Relaxed surfaces of Fe3Ge2 (R-3m)

Miller indices refer to the conventional cell with roughly a = 5.0 Å, c = 18.6 Å. A slab's termination, or an adsorbate's site, needn't be the most stable one. Unless it was free, the lattice is the bulk crystal's, which may come from another functional.

A (0001) slab (12 Fe and 8 Ge atoms, net moment 1.2 μB), relaxed in r2SCAN with the first 6 atoms held:
20
Lattice="5.0088 0 0 -2.5044 4.3377 0 0 0 24.8307" pbc="T T F"
Ge 0 0 11.241
Fe -1.239 2.177 11.41
Fe 1.239 2.177 11.41
Fe 0 4.322 11.41
Ge 2.504 1.446 13.421
Ge 0 2.892 13.454
Ge 0 0 7.042
Ge 0 2.892 6.992
Fe 0 1.461 9.121
Fe -1.239 3.607 9.121
Fe 1.239 3.607 9.121
Ge 2.504 1.446 9.225
Ge 0 0 15.507
Fe 2.504 0.01 15.485
Fe 1.261 2.164 15.485
Fe 3.748 2.164 15.485
Fe 1.252 0.723 17.625
Fe 3.757 0.723 17.625
Fe 2.504 2.892 17.625
Ge 0 2.892 17.943

A (10-11) slab (36 Fe and 24 Ge atoms), relaxed in r2SCAN:
60
Lattice="5.0088 0 0 0 13.0273 0 0 0 25.8977" pbc="T T F"
Ge 2.504 4.2 6.952
Ge 0 10.713 6.952
Fe 0 4.546 7.13
Fe 2.504 11.06 7.13
Ge 2.504 0.355 7.981
Ge 0 6.869 7.981
Fe 1.252 2.494 8.291
Fe 3.757 2.494 8.291
Fe 1.253 9.008 8.291
Fe 3.756 9.008 8.291
Fe 1.241 4.974 9.144
Fe 3.767 4.974 9.144
Fe 1.263 11.488 9.144
Fe 3.746 11.488 9.144
Ge 0 0.585 9.306
Ge 2.504 7.099 9.306
Fe 0 2.918 10.37
Ge 2.504 3.096 10.373
Fe 2.504 9.432 10.37
Ge 0 9.609 10.373
Ge 0 5.336 11.297
Fe 2.504 5.503 11.291
Ge 2.504 11.85 11.297
Fe 0 12.016 11.291
Ge 0 1.298 12.228
Ge 2.504 7.812 12.228
Fe 1.262 3.429 12.521
Fe 3.747 3.429 12.521
Fe 1.242 9.943 12.521
Fe 3.766 9.943 12.521
Fe 1.262 5.973 13.377
Fe 3.747 5.973 13.377
Fe 1.242 12.487 13.377
Fe 3.766 12.487 13.377
Ge 2.504 1.59 13.67
Ge 0 8.104 13.67
Fe 2.504 3.9 14.607
Ge 0 4.066 14.601
Fe 0 10.413 14.607
Ge 2.504 10.58 14.601
Ge 2.504 6.307 15.524
Fe 0 6.484 15.527
Ge 0 12.82 15.524
Fe 2.504 12.998 15.527
Ge 2.504 2.303 16.591
Ge 0 8.817 16.591
Fe 1.241 4.428 16.753
Fe 3.767 4.428 16.753
Fe 1.263 10.942 16.753
Fe 3.746 10.942 16.753
Fe 1.253 0.395 17.606
Fe 3.756 0.395 17.606
Fe 1.252 6.908 17.606
Fe 3.757 6.908 17.606
Ge 0 2.533 17.917
Ge 2.504 9.047 17.917
Fe 0 4.856 18.768
Fe 2.504 11.37 18.768
Ge 2.504 5.203 18.945
Ge 0 11.716 18.945

A (01-12) slab (36 Fe and 24 Ge atoms), relaxed in r2SCAN:
60
Lattice="5.0088 0 0 0 13.957 0 0 0 24.3308" pbc="T T F"
Ge 0 5.722 6.987
Ge 0 12.701 6.987
Fe 2.504 5.456 7.1
Fe 2.504 12.434 7.1
Fe 1.311 0.809 7.457
Fe 3.698 0.809 7.457
Ge 2.504 3.021 7.452
Fe 1.311 7.787 7.457
Fe 3.698 7.787 7.457
Ge 2.504 10 7.452
Ge 0 2.43 8.751
Ge 0 9.409 8.751
Fe 1.233 4.573 9.005
Fe 3.776 4.573 9.005
Fe 1.233 11.552 9.005
Fe 3.776 11.552 9.005
Ge 2.504 6.774 9.382
Fe 0 6.891 9.384
Ge 2.504 13.752 9.382
Fe 0 13.87 9.384
Fe 0 3.685 10.973
Ge 2.504 3.804 11.036
Fe 0 10.663 10.973
Ge 2.504 10.783 11.036
Fe 1.233 6.018 11.383
Fe 3.776 6.018 11.383
Fe 1.233 12.997 11.383
Fe 3.776 12.997 11.383
Ge 0 1.224 11.483
Ge 0 8.203 11.483
Ge 2.504 0.573 12.847
Ge 2.504 7.552 12.847
Fe 1.271 2.758 12.948
Fe 3.738 2.758 12.948
Fe 1.271 9.736 12.948
Fe 3.738 9.736 12.948
Ge 0 4.972 13.295
Ge 0 11.95 13.295
Fe 2.504 5.091 13.358
Fe 2.504 12.07 13.358
Fe 2.504 1.885 14.947
Ge 0 2.002 14.949
Fe 2.504 8.863 14.947
Ge 0 8.981 14.949
Fe 1.271 4.203 15.326
Fe 3.737 4.203 15.326
Fe 1.271 11.181 15.326
Fe 3.737 11.181 15.326
Ge 2.504 6.346 15.58
Ge 2.504 13.324 15.58
Fe 1.193 0.989 16.874
Fe 3.816 0.989 16.874
Ge 0 5.755 16.879
Fe 1.193 7.967 16.874
Fe 3.816 7.967 16.874
Ge 0 12.733 16.879
Fe 0 3.32 17.23
Fe 0 10.299 17.23
Ge 2.504 3.054 17.344
Ge 2.504 10.032 17.344

A (02-21) slab (36 Fe and 24 Ge atoms, net moment 1 μB), relaxed in r2SCAN:
60
Lattice="5.0088 0 0 -2.5044 12.7843 0 0 0 26.3476" pbc="T T F"
Ge 2.504 3.808 7.293
Ge 0 12.592 7.287
Fe 0 4.019 7.56
Fe -1.198 10.476 7.742
Fe 1.198 10.476 7.742
Ge 2.504 8.384 7.803
Fe 0 8.178 7.967
Fe 1.254 1.78 8.083
Fe 3.755 1.78 8.083
Ge 2.504 12.426 8.37
Ge 0 5.965 9.037
Fe 1.245 3.833 9.629
Fe 3.764 3.833 9.629
Fe 2.504 10.197 9.845
Ge 0 10.093 9.856
Fe -1.274 7.881 10.036
Fe 1.274 7.881 10.036
Fe 0 1.461 10.177
Ge 2.504 1.655 10.241
Ge 2.504 5.772 10.537
Ge 2.504 12.126 11.443
Ge 0 3.467 11.792
Fe 2.504 3.638 11.833
Fe -1.267 10.029 11.994
Fe 1.267 10.029 11.994
Fe 2.504 7.721 12.194
Ge 0 7.82 12.22
Fe 1.262 1.269 12.381
Fe 3.746 1.269 12.381
Ge 0 11.941 12.926
Ge 2.504 5.518 13.422
Fe 1.262 3.406 13.967
Fe 3.746 3.406 13.967
Ge 2.504 9.64 14.128
Fe 0 9.738 14.154
Fe -1.237 7.43 14.353
Fe 1.237 7.43 14.353
Fe 2.504 1.037 14.515
Ge 0 1.208 14.556
Ge 0 5.333 14.905
Ge 0 11.687 15.811
Ge 2.504 3.02 16.107
Fe 0 3.214 16.17
Fe -1.23 9.578 16.312
Fe 1.23 9.578 16.312
Fe 0 7.263 16.502
Ge 2.504 7.366 16.492
Fe 1.245 0.842 16.719
Fe 3.764 0.842 16.719
Ge 2.504 11.495 17.311
Ge 0 5.034 17.978
Fe 1.254 2.895 18.265
Fe 3.755 2.895 18.265
Fe 2.504 9.281 18.38
Ge 0 9.076 18.545
Fe -1.306 6.983 18.606
Fe 1.306 6.983 18.606
Fe 0 0.657 18.788
Ge 2.504 0.867 19.055
Ge 2.504 4.867 19.06
